Relaxed crystal structures

EuWB4 (Cmmm), relaxed in r2SCAN:
{"group": "Cmmm", "cell": {"a": 7.516, "b": 9.641, "c": 3.612}, "sites": [["Eu", "4i", 0, 0.1984, 0], ["W", "4g", 0.3314, 0, 0], ["B", "4h", 0.126, 0, 0.5], ["B", "4j", 0, 0.408, 0.5], ["B", "8q", 0.2235, 0.3433, 0.5]]}

BeAlB4 (Cmmm), relaxed in PBE:
{"group": "Cmmm", "cell": {"a": 6.976, "b": 8.875, "c": 3.118}, "sites": [["Al", "4i", 0, 0.1968, 0], ["Be", "4g", 0.3279, 0, 0], ["B", "4h", 0.122, 0, 0.5], ["B", "4j", 0, 0.4052, 0.5], ["B", "8q", 0.2256, 0.3418, 0.5]]}

U2WRuB8 (Amm2), no spin, relaxed in r2SCAN:
{"group": "Amm2", "cell": {"a": 3.576, "b": 9.372, "c": 7.309}, "sites": [["U", "4d", 0, 0.2003, 0], ["W", "2a", 0, 0, 0.3171], ["Ru", "2a", 0, 0, 0.6892], ["B", "2b", 0.5, 0, 0.1166], ["B", "2b", 0.5, 0, 0.8788], ["B", "4e", 0.5, 0.4064, -0.0006], ["B", "4e", 0.5, 0.3412, 0.2239], ["B", "4e", 0.5, 0.3386, 0.7753]]}

ZrBeB4 (Cmmm), relaxed in r2SCAN:
{"group": "Cmmm", "cell": {"a": 7.041, "b": 9.017, "c": 3.27}, "sites": [["Zr", "4i", 0, 0.198, 0], ["Be", "4g", 0.3269, 0, 0], ["B", "4h", 0.1235, 0, 0.5], ["B", "4j", 0, 0.4079, 0.5], ["B", "8q", 0.2235, 0.3415, 0.5]]}

HfMnB4 (P6/mmm), relaxed in r2SCAN:
{"group": "P6/mmm", "cell": {"a": 3.079, "c": 12.972}, "sites": [["Hf", "2e", 0, 0, 0.1353], ["Mn", "2e", 0, 0, 0.3877], ["B", "2c", "1/3", "2/3", 0], ["B", "4h", "1/3", "2/3", 0.2691], ["B", "2d", "1/3", "2/3", 0.5]]}
